Relaxed structures from a DFT study of interstitial H at the coherent twin boundary on (111) in ZnTe (F-43m)

They can include metastable forms and reference structures, such as a clean host or a free molecule. Learned potentials proposed many of the starting structures, and made any amorphous part.

A guest at one site (HTe120Zn120, charge +1), relaxed in r2SCAN:
241
Lattice="12.9704 -7.4884 0 0 14.9769 0 0 0 35.3345" pbc="T T T"
Te 12.967 -7.485 2.624
Te 6.482 -3.742 2.624
Te 10.807 -3.741 2.623
Te 4.321 0.003 2.624
Te 8.644 0.003 2.624
Te 12.968 0.003 2.624
Te 2.159 3.747 2.624
Te 6.482 3.747 2.624
Te 10.806 3.747 2.624
Te 4.321 7.491 2.624
Te 8.644 7.491 2.624
Te 2.158 11.236 2.623
Zn 8.645 -4.989 3.496
Zn 12.968 -4.989 3.499
Zn 2.159 -1.245 3.498
Zn 6.482 -1.245 3.498
Zn 10.806 -1.245 3.498
Zn 4.321 2.499 3.498
Zn 8.644 2.499 3.498
Zn 12.968 2.499 3.499
Zn 2.159 6.243 3.499
Zn 6.482 6.243 3.499
Zn 10.806 6.243 3.499
Zn 4.32 9.988 3.496
Te 8.647 -4.987 6.147
Te 2.158 -1.243 6.149
Te 6.482 -1.244 6.15
Te 10.807 -1.243 6.149
Te 4.318 9.99 6.147
Te 12.967 -4.987 6.15
Te 4.321 2.501 6.15
Te 8.644 2.501 6.15
Te 12.968 2.501 6.15
Te 2.158 6.245 6.15
Te 6.482 6.245 6.151
Te 10.807 6.245 6.15
Zn 10.806 -6.236 7.028
Zn 4.32 -2.491 7.025
Zn 8.645 -2.491 7.025
Zn 12.968 -2.491 7.029
Zn 2.158 1.253 7.026
Zn 6.483 1.253 7.026
Zn 10.807 1.253 7.026
Zn 4.32 4.997 7.026
Zn 8.645 4.997 7.026
Zn 12.968 4.997 7.029
Zn 2.159 8.741 7.028
Zn 6.483 8.745 7.018
Te 10.806 -6.234 9.694
Te 4.318 -2.489 9.69
Te 8.647 -2.489 9.69
Te 12.967 -2.49 9.694
Te 2.156 1.253 9.691
Te 6.482 1.254 9.693
Te 10.809 1.253 9.691
Te 4.318 4.999 9.693
Te 8.646 4.999 9.693
Te 12.968 4.998 9.694
Te 2.158 8.743 9.694
Te 6.482 8.755 9.682
Zn 6.482 6.26 10.536
Zn 8.646 -4.984 10.568
Zn 12.967 -4.985 10.571
Zn 2.158 -1.241 10.57
Zn 6.482 -1.246 10.556
Zn 10.806 -1.241 10.57
Zn 4.317 2.5 10.558
Zn 8.647 2.5 10.558
Zn 12.968 2.503 10.571
Zn 2.156 6.248 10.569
Zn 10.808 6.248 10.569
Zn 4.318 9.993 10.568
Te 8.647 -4.98 13.223
Te 12.968 -4.985 13.226
Te 6.482 -1.258 13.215
Te 2.158 -1.24 13.227
Te 10.807 -1.24 13.227
Te 4.307 2.497 13.222
Te 8.658 2.497 13.222
Te 12.968 2.504 13.226
Te 2.153 6.25 13.226
Te 10.812 6.25 13.226
Te 6.483 6.29 13.197
Te 4.318 9.997 13.223
Zn 6.482 3.77 13.935
Zn 10.808 -3.736 14.104
Zn 0.001 0.012 14.11
Zn 4.334 -0.009 14.073
Zn 8.63 -0.009 14.073
Zn 12.964 0.012 14.11
Zn 2.148 3.761 14.102
Zn 10.817 3.761 14.102
Zn 4.303 7.506 14.097
Zn 8.662 7.506 14.097
Zn 2.157 11.241 14.104
Zn 6.482 11.225 14.11
Te 6.482 4.114 16.633
Te 4.267 -0.039 16.746
Te 8.698 -0.039 16.746
Te 6.482 -3.739 16.763
Te 10.824 -3.748 16.757
Te 0.001 0.001 16.762
Te 12.963 0.001 16.763
Te 2.148 3.741 16.759
Te 10.817 3.741 16.759
Te 4.306 7.538 16.755
Te 8.658 7.538 16.755
Te 2.141 11.229 16.757
H 6.483 2.526 17.195
Zn 10.833 -6.225 17.667
Zn 8.666 -2.545 17.664
Zn 12.962 -2.487 17.665
Zn 2.134 1.26 17.687
Zn 10.83 1.26 17.687
Zn 4.187 5.091 17.704
Zn 8.778 5.09 17.704
Zn 2.132 8.752 17.667
Zn 6.482 8.753 17.669
Zn 4.298 12.432 17.664
Zn 0.003 12.489 17.665
Zn 6.482 0.636 17.874
Te 8.646 -2.505 20.305
Te 12.969 -2.502 20.304
Te 2.144 1.236 20.314
Te 10.821 1.236 20.314
Te 4.32 4.991 20.317
Te 8.645 4.991 20.317
Te 12.966 4.987 20.304
Te 2.16 8.732 20.305
Te 6.482 8.737 20.304
Te 10.805 8.732 20.305
Te 4.318 12.472 20.305
Te 6.482 1.233 20.376
Zn 12.956 -4.992 21.205
Zn 6.482 -1.296 21.238
Zn 10.809 -1.264 21.203
Zn 4.277 2.494 21.203
Zn 8.687 2.494 21.204
Zn 2.148 6.241 21.206
Zn 10.817 6.242 21.206
Zn 6.482 6.252 21.202
Zn 0.009 9.985 21.205
Zn 4.319 9.977 21.201
Zn 8.646 9.976 21.201
Zn 2.156 13.713 21.203
Te 12.966 -4.996 23.839
Te 10.807 -1.254 23.837
Te 4.32 2.492 23.836
Te 8.644 2.492 23.836
Te 12.969 2.492 23.839
Te 2.158 6.236 23.839
Te 6.482 6.238 23.835
Te 10.807 6.236 23.839
Te 4.32 9.979 23.837
Te 8.645 9.979 23.837
Te 2.158 13.723 23.837
Te 6.482 -1.262 23.859
Zn 10.805 -3.75 24.734
Zn 4.316 -0.006 24.733
Zn 8.649 -0.006 24.733
Zn 12.967 -0.004 24.732
Zn 2.156 3.741 24.732
Zn 6.482 3.743 24.729
Zn 10.809 3.741 24.732
Zn 4.319 7.485 24.731
Zn 8.646 7.485 24.731
Zn 12.968 7.485 24.732
Zn 2.16 11.227 24.734
Zn 6.482 11.214 24.741
Te 10.805 -3.747 27.38
Te 4.32 -0.002 27.379
Te 8.645 -0.002 27.379
Te 12.967 -0.003 27.379
Te 2.159 3.741 27.378
Te 6.483 3.741 27.375
Te 10.806 3.741 27.378
Te 4.321 7.485 27.378
Te 8.644 7.485 27.378
Te 12.968 7.485 27.379
Te 2.16 11.23 27.38
Te 6.483 11.227 27.385
Zn 12.968 -4.995 28.268
Zn 6.483 -1.251 28.267
Zn 10.806 -1.251 28.269
Zn 4.321 2.494 28.268
Zn 8.644 2.494 28.268
Zn 12.968 2.493 28.268
Zn 2.159 6.238 28.267
Zn 6.483 6.237 28.267
Zn 10.806 6.238 28.267
Zn 4.32 9.98 28.271
Zn 8.646 9.98 28.271
Zn 2.159 13.726 28.269
Te 12.968 -4.994 30.907
Te 6.482 -1.249 30.906
Te 10.806 -1.249 30.907
Te 4.321 2.495 30.906
Te 8.644 2.495 30.906
Te 12.967 2.495 30.907
Te 2.159 6.239 30.906
Te 6.482 6.239 30.906
Te 10.806 6.239 30.906
Te 4.32 9.983 30.909
Te 8.645 9.983 30.909
Te 2.159 13.728 30.907
Zn 8.644 -2.497 31.788
Zn 12.968 -2.497 31.788
Zn 2.159 1.247 31.788
Zn 6.483 1.247 31.788
Zn 10.806 1.247 31.788
Zn 4.321 4.991 31.788
Zn 8.644 4.991 31.788
Zn 12.968 4.991 31.788
Zn 2.158 8.735 31.789
Zn 6.482 8.735 31.789
Zn 10.807 8.735 31.789
Zn 4.321 12.48 31.788
Te 10.806 -6.24 34.433
Te 4.321 -2.495 34.432
Te 8.644 -2.495 34.432
Te 12.968 -2.495 34.432
Te 2.159 1.249 34.432
Te 6.482 1.249 34.432
Te 10.806 1.249 34.432
Te 4.321 4.993 34.432
Te 8.644 4.993 34.432
Te 12.967 4.993 34.432
Te 2.159 8.737 34.433
Te 6.482 8.737 34.433
Zn 12.968 -7.487 35.311
Zn 6.482 -3.743 35.31
Zn 10.806 -3.743 35.31
Zn 4.321 0.001 35.31
Zn 8.644 0.001 35.31
Zn 12.967 0.001 35.311
Zn 2.159 3.745 35.311
Zn 6.482 3.745 35.31
Zn 10.806 3.745 35.311
Zn 4.321 7.489 35.311
Zn 8.644 7.489 35.311
Zn 2.159 11.234 35.309

A guest at one site (HTe120Zn120, charge +1), relaxed in r2SCAN:
241
Lattice="12.9704 -7.4884 0 0 14.9769 0 0 0 35.3345" pbc="T T T"
Te 10.81 -3.749 2.621
Te 4.325 -0.047 2.592
Te 8.655 -0.007 2.623
Te 2.149 3.745 2.617
Te 6.5 3.745 2.617
Te 10.81 3.739 2.621
Te 0 7.483 2.622
Te 4.325 7.501 2.611
Te 8.65 7.483 2.622
Te 12.965 7.481 2.623
Te 2.16 11.222 2.618
Te 6.489 11.222 2.618
Zn 4.325 2.473 3.331
Zn 12.96 -5.006 3.498
Zn 6.504 -1.265 3.491
Zn 10.814 -1.258 3.508
Zn 8.66 2.482 3.499
Zn 10.806 6.23 3.508
Zn 2.176 6.251 3.468
Zn 6.473 6.251 3.468
Zn -0.001 9.979 3.499
Zn 4.325 9.994 3.507
Zn 8.65 9.979 3.499
Zn 2.145 13.712 3.491
Te 4.325 2.127 6.03
Te 6.501 -1.299 6.149
Te 2.108 6.28 6.14
Te 6.541 6.28 6.14
Te 2.148 13.679 6.149
Te 8.667 -4.988 6.151
Te 12.959 -4.985 6.155
Te 10.816 -1.248 6.16
Te 8.661 2.503 6.155
Te 12.952 2.501 6.151
Te 10.804 6.241 6.16
Te 4.325 9.98 6.159
H 4.325 3.715 6.591
Zn 8.676 -2.511 7.067
Zn 12.949 -2.504 7.096
Zn 2.027 1.15 7.098
Zn 6.623 1.149 7.098
Zn 10.815 1.241 7.066
Zn 8.671 4.984 7.096
Zn 12.944 4.977 7.067
Zn 10.805 8.729 7.066
Zn 2.139 8.786 7.063
Zn 6.511 8.786 7.063
Zn 4.325 12.465 7.07
Zn 4.325 5.607 7.271
Te 10.808 -6.235 9.714
Te 4.324 -2.49 9.715
Te 8.652 -2.49 9.714
Te 2.149 1.248 9.72
Te 6.501 1.248 9.72
Te 10.812 1.253 9.714
Te 0.001 4.999 9.732
Te 8.648 4.999 9.732
Te 12.967 4.998 9.714
Te 2.159 8.753 9.713
Te 6.49 8.753 9.713
Te 4.325 5.026 9.784
Zn 8.654 -4.981 10.616
Zn 12.956 -4.985 10.623
Zn 6.489 -1.257 10.616
Zn 10.804 -1.238 10.619
Zn 4.325 2.465 10.592
Zn 8.663 2.504 10.623
Zn 12.966 2.507 10.616
Zn 2.133 6.276 10.644
Zn 6.516 6.276 10.644
Zn 10.815 6.251 10.619
Zn 4.324 9.993 10.614
Zn 2.16 13.72 10.616
Te 8.649 -4.983 13.25
Te 2.162 -1.24 13.248
Te 6.487 -1.24 13.248
Te 4.324 2.51 13.228
Te 0 9.994 13.25
Te 4.324 9.995 13.248
Te 10.809 -1.24 13.252
Te -0.001 2.502 13.254
Te 8.65 2.502 13.254
Te 10.81 6.249 13.252
Te 2.157 6.256 13.269
Te 6.492 6.256 13.269
Zn 6.487 -3.737 14.138
Zn 10.808 -3.735 14.141
Zn 0.001 0.005 14.141
Zn 4.324 0.01 14.129
Zn 8.648 0.005 14.141
Zn 12.962 0.015 14.148
Zn 2.16 3.752 14.134
Zn 6.489 3.752 14.134
Zn 10.811 3.754 14.141
Zn 4.324 7.505 14.146
Zn 8.657 7.504 14.148
Zn 2.162 11.24 14.138
Te 6.486 -3.737 16.776
Te 10.81 -3.738 16.778
Te 0.002 0.006 16.778
Te 4.324 0.01 16.768
Te 8.647 0.006 16.778
Te 2.165 3.75 16.772
Te 6.484 3.75 16.772
Te 10.809 3.751 16.778
Te -0.001 7.497 16.783
Te 4.324 7.498 16.782
Te 8.65 7.497 16.783
Te 2.162 11.24 16.776
Zn 10.812 -6.233 17.665
Zn 4.324 -2.487 17.657
Zn 8.648 -2.49 17.663
Zn 2.163 1.254 17.66
Zn 6.485 1.254 17.66
Zn 10.807 1.256 17.665
Zn 0.002 4.998 17.66
Zn 4.324 4.999 17.661
Zn 8.647 4.998 17.66
Zn 2.162 8.746 17.664
Zn 6.487 8.746 17.664
Zn 0.001 12.487 17.663
Te 10.811 -6.235 20.305
Te 4.324 -2.49 20.299
Te 8.648 -2.491 20.303
Te 2.163 1.253 20.301
Te 6.485 1.253 20.301
Te 10.809 1.253 20.305
Te 0.002 4.997 20.301
Te 4.324 4.997 20.301
Te 8.647 4.997 20.301
Te 2.163 8.742 20.304
Te 6.486 8.742 20.304
Te 0.001 12.485 20.303
Zn 8.648 -4.987 21.185
Zn 2.163 -1.243 21.183
Zn 6.486 -1.243 21.183
Zn 10.81 -1.244 21.183
Zn 0.002 2.501 21.184
Zn 4.324 2.501 21.183
Zn 8.646 2.501 21.184
Zn 2.163 6.245 21.183
Zn 6.486 6.245 21.183
Zn 10.809 6.244 21.183
Zn 0 9.989 21.185
Zn 4.324 9.991 21.183
Te 8.648 -4.99 23.828
Te 2.163 -1.245 23.827
Te 6.486 -1.245 23.827
Te 10.81 -1.246 23.827
Te 0.002 2.499 23.828
Te 4.324 2.499 23.827
Te 8.647 2.499 23.828
Te 2.163 6.243 23.827
Te 6.486 6.243 23.827
Te 10.809 6.243 23.827
Te 0.001 9.987 23.828
Te 4.324 9.988 23.827
Zn 6.486 -3.741 24.711
Zn 10.81 -3.742 24.711
Zn 0.001 0.002 24.71
Zn 4.324 0.002 24.711
Zn 8.648 0.002 24.71
Zn 2.163 3.747 24.711
Zn 6.486 3.747 24.711
Zn 10.809 3.747 24.711
Zn 0.001 7.491 24.711
Zn 4.324 7.491 24.709
Zn 8.648 7.491 24.711
Zn 2.162 11.235 24.711
Te 6.487 -3.744 27.368
Te 10.81 -3.744 27.369
Te 0.001 0 27.368
Te 4.325 0 27.369
Te 8.649 0 27.368
Te 2.163 3.744 27.369
Te 6.486 3.744 27.369
Te 10.81 3.745 27.369
Te 0.001 7.489 27.369
Te 4.325 7.488 27.367
Te 8.648 7.489 27.369
Te 2.163 11.233 27.368
Zn 8.649 -4.992 28.248
Zn 2.163 -1.248 28.247
Zn 6.487 -1.248 28.247
Zn 10.81 -1.248 28.248
Zn 0.001 2.496 28.248
Zn 4.325 2.496 28.248
Zn 8.648 2.496 28.248
Zn 2.163 6.24 28.247
Zn 6.486 6.24 28.247
Zn 10.81 6.241 28.248
Zn 0.001 9.985 28.248
Zn 4.325 9.983 28.245
Te 8.649 -4.994 30.898
Te 6.487 -1.25 30.897
Te 10.809 -1.25 30.898
Te 0 2.494 30.897
Te 4.325 2.493 30.899
Te 8.649 2.494 30.897
Te 2.163 6.237 30.897
Te 6.487 6.238 30.897
Te 10.81 6.239 30.898
Te 0.001 9.983 30.898
Te 4.325 9.979 30.894
Te 2.162 13.727 30.897
Zn 8.649 -2.498 31.771
Zn 2.162 1.246 31.768
Zn 6.488 1.246 31.768
Zn 10.811 1.246 31.771
Zn 0.001 4.99 31.767
Zn 4.325 4.989 31.767
Zn 8.649 4.99 31.767
Zn 2.162 8.734 31.767
Zn 6.488 8.734 31.767
Zn 10.809 8.734 31.771
Zn 0.001 12.479 31.771
Zn 4.325 12.475 31.76
Te 8.649 -2.5 34.426
Te 12.969 -2.499 34.423
Te 2.16 1.243 34.425
Te 6.489 1.243 34.425
Te 10.81 1.244 34.426
Te 4.325 4.989 34.425
Te 8.651 4.989 34.423
Te 2.16 8.732 34.422
Te 6.489 8.732 34.422
Te 10.809 8.733 34.426
Te 0.001 12.477 34.426
Te 4.325 12.465 34.414
Zn 10.81 -3.749 35.299
Zn 4.325 -0.017 35.264
Zn 8.651 -0.005 35.298
Zn 2.16 3.743 35.285
Zn 6.49 3.743 35.285
Zn 10.81 3.74 35.299
Zn 0.001 7.484 35.297
Zn 4.325 7.488 35.285
Zn 8.649 7.484 35.297
Zn 12.969 7.483 35.298
Zn 2.161 11.226 35.295
Zn 6.489 11.226 35.295

A guest at one site (HTe120Zn120, charge +1), relaxed in r2SCAN:
241
Lattice="12.9704 -7.4884 0 0 14.9769 0 0 0 35.3345" pbc="T T T"
Te 12.969 -7.488 2.616
Te 6.485 -3.744 2.621
Te 10.792 -3.732 2.605
Te 4.327 0 2.616
Te 8.648 0.003 2.621
Te 2.163 3.749 2.616
Te 10.811 3.745 2.621
Te 6.504 3.756 2.605
Te -0.001 7.49 2.621
Te 4.326 7.49 2.621
Te 8.647 7.492 2.621
Te 2.163 11.214 2.605
Zn 12.949 -4.978 3.444
Zn 4.347 2.511 3.444
Zn 2.163 13.705 3.444
Zn 6.491 -1.249 3.489
Zn 10.81 -1.242 3.498
Zn 8.652 2.496 3.498
Zn 12.968 2.496 3.498
Zn 2.163 6.248 3.489
Zn 6.486 6.246 3.498
Zn 10.805 6.239 3.489
Zn 4.328 9.984 3.498
Zn 8.644 9.984 3.498
Te 12.915 -4.958 6.121
Te 6.499 -1.253 6.148
Te 4.381 2.531 6.121
Te 10.797 6.235 6.148
Te 2.163 6.256 6.148
Te 2.163 13.665 6.121
Te 8.645 -4.99 6.153
Te 10.808 -1.245 6.153
Te 8.65 2.498 6.153
Te 6.488 6.244 6.153
Te 0 9.984 6.153
Te 4.325 9.984 6.153
Zn 2.163 1.25 6.398
Zn 4.362 -2.506 7.047
Zn 6.516 1.223 7.047
Zn 10.81 1.25 7.048
Zn 0.01 5.033 7.047
Zn 4.316 5.033 7.047
Zn 12.934 4.982 7.047
Zn 6.486 8.738 7.048
Zn 10.78 8.712 7.047
Zn 8.657 -2.5 7.053
Zn 8.639 4.989 7.053
Zn 2.163 8.749 7.053
H 2.163 1.25 8.41
Te 4.339 -2.503 9.704
Te 8.647 -2.494 9.708
Te 6.501 1.242 9.704
Te 10.809 1.25 9.705
Te 0 5.011 9.704
Te 4.325 5.011 9.704
Te 8.648 4.994 9.708
Te 12.956 4.985 9.704
Te 2.163 8.738 9.708
Te 6.486 8.738 9.705
Te 10.794 8.73 9.704
Te 2.163 1.25 10.097
Zn 8.634 -4.985 10.609
Zn 6.494 -1.251 10.621
Zn 10.798 -1.237 10.609
Zn 8.661 2.504 10.609
Zn 10.802 6.238 10.621
Zn 2.163 6.251 10.621
Zn 6.498 6.251 10.609
Zn -0.001 9.972 10.609
Zn 4.326 9.972 10.609
Zn 12.833 -4.911 10.674
Zn 4.462 2.578 10.675
Zn 2.163 13.572 10.674
Te 8.646 -4.99 13.246
Te 10.809 -1.244 13.246
Te 8.65 2.498 13.246
Te 6.487 6.244 13.246
Te 0 9.985 13.246
Te 4.326 9.985 13.246
Te 12.957 -4.982 13.293
Te 6.491 -1.249 13.252
Te 4.339 2.507 13.293
Te 2.163 6.248 13.252
Te 10.805 6.24 13.252
Te 2.163 13.714 13.293
Zn 8.651 0.005 14.142
Zn 12.967 0.003 14.142
Zn 10.811 3.742 14.142
Zn 4.329 7.492 14.142
Zn 8.645 7.494 14.142
Zn 6.485 11.23 14.142
Zn 10.783 -3.727 14.162
Zn 4.34 -0.007 14.155
Zn 2.163 3.764 14.155
Zn 6.514 3.762 14.162
Zn 12.956 7.481 14.155
Zn 2.163 11.203 14.162
Te 6.486 -3.743 16.779
Te 10.804 -3.739 16.792
Te 0 0.001 16.787
Te 4.326 0.001 16.787
Te 8.649 0.003 16.779
Te 2.163 3.748 16.787
Te 6.492 3.75 16.793
Te 10.81 3.746 16.779
Te 0 7.49 16.779
Te 4.325 7.49 16.779
Te 8.648 7.491 16.779
Te 2.163 11.228 16.792
Zn 10.806 -6.238 17.67
Zn 4.326 -2.498 17.671
Zn 8.641 -2.49 17.673
Zn 2.163 1.25 17.67
Zn 6.49 1.25 17.67
Zn 10.81 1.25 17.667
Zn -0.001 4.998 17.671
Zn 4.327 4.998 17.67
Zn 8.655 4.998 17.673
Zn 2.163 8.731 17.673
Zn 6.486 8.739 17.667
Zn -0.001 12.479 17.67
Te 10.809 -6.238 20.308
Te 4.325 -2.495 20.309
Te 8.646 -2.493 20.31
Te 2.163 1.25 20.308
Te 6.487 1.25 20.309
Te 10.81 1.25 20.306
Te 0.001 4.995 20.309
Te 4.325 4.995 20.309
Te 8.65 4.996 20.31
Te 2.163 8.736 20.31
Te 6.486 8.739 20.306
Te 0.001 12.482 20.309
Zn 8.647 -4.99 21.19
Zn 2.163 -1.247 21.19
Zn 6.485 -1.245 21.193
Zn 10.809 -1.245 21.19
Zn 0.001 2.498 21.19
Zn 4.325 2.498 21.19
Zn 8.649 2.498 21.19
Zn 2.163 6.241 21.193
Zn 6.487 6.243 21.19
Zn 10.811 6.243 21.193
Zn 0.001 9.986 21.19
Zn 4.325 9.986 21.19
Te 8.648 -4.99 23.832
Te 2.163 -1.246 23.831
Te 6.486 -1.246 23.834
Te 10.81 -1.246 23.832
Te 0.001 2.498 23.831
Te 4.325 2.498 23.831
Te 8.648 2.498 23.832
Te 2.163 6.242 23.833
Te 6.487 6.242 23.832
Te 10.81 6.243 23.834
Te 0.001 9.986 23.832
Te 4.325 9.986 23.832
Zn 6.486 -3.743 24.717
Zn 10.81 -3.742 24.717
Zn 0.002 0.002 24.717
Zn 4.324 0.002 24.717
Zn 8.648 0.002 24.717
Zn 2.163 3.745 24.717
Zn 6.486 3.746 24.717
Zn 10.81 3.746 24.717
Zn 0.001 7.49 24.717
Zn 4.325 7.49 24.717
Zn 8.648 7.491 24.717
Zn 2.163 11.234 24.717
Te 6.486 -3.742 27.372
Te 10.81 -3.742 27.372
Te 0.002 0.002 27.372
Te 4.324 0.002 27.372
Te 8.648 0.002 27.372
Te 2.163 3.745 27.372
Te 6.487 3.746 27.372
Te 10.81 3.746 27.372
Te 0.001 7.49 27.372
Te 4.325 7.49 27.372
Te 8.648 7.491 27.372
Te 2.163 11.235 27.372
Zn 8.648 -4.99 28.252
Zn 2.163 -1.246 28.252
Zn 6.486 -1.246 28.25
Zn 10.81 -1.246 28.252
Zn 0.001 2.498 28.252
Zn 4.325 2.498 28.252
Zn 8.648 2.498 28.252
Zn 2.163 6.242 28.25
Zn 6.487 6.242 28.252
Zn 10.81 6.243 28.25
Zn 0.001 9.987 28.252
Zn 4.325 9.987 28.252
Te 8.648 -4.99 30.9
Te 2.163 -1.246 30.9
Te 6.485 -1.246 30.897
Te 10.809 -1.246 30.9
Te 0.001 2.498 30.9
Te 4.325 2.498 30.9
Te 8.649 2.498 30.9
Te 2.163 6.241 30.897
Te 6.487 6.242 30.9
Te 10.811 6.243 30.897
Te 0.001 9.986 30.9
Te 4.325 9.986 30.9
Zn 10.81 -6.239 31.771
Zn 4.325 -2.494 31.771
Zn 8.646 -2.493 31.77
Zn 2.163 1.25 31.771
Zn 6.487 1.25 31.771
Zn 10.81 1.25 31.773
Zn 0.001 4.995 31.771
Zn 4.325 4.995 31.771
Zn 8.65 4.995 31.77
Zn 2.163 8.736 31.77
Zn 6.486 8.738 31.773
Zn 0.001 12.482 31.771
Te 10.809 -6.239 34.424
Te 4.325 -2.495 34.424
Te 8.643 -2.492 34.422
Te 2.163 1.25 34.425
Te 6.487 1.25 34.424
Te 10.81 1.25 34.426
Te 0 4.995 34.424
Te 4.325 4.995 34.424
Te 8.653 4.997 34.422
Te 2.163 8.733 34.422
Te 6.486 8.738 34.426
Te 0.001 12.481 34.424
Zn 6.486 -3.743 35.299
Zn 10.805 -3.74 35.284
Zn 0 0.001 35.291
Zn 4.326 0.001 35.291
Zn 8.649 0.003 35.299
Zn 2.163 3.747 35.291
Zn 6.491 3.749 35.284
Zn 10.81 3.745 35.299
Zn 0 7.49 35.299
Zn 4.326 7.49 35.299
Zn 8.647 7.491 35.299
Zn 2.163 11.229 35.284
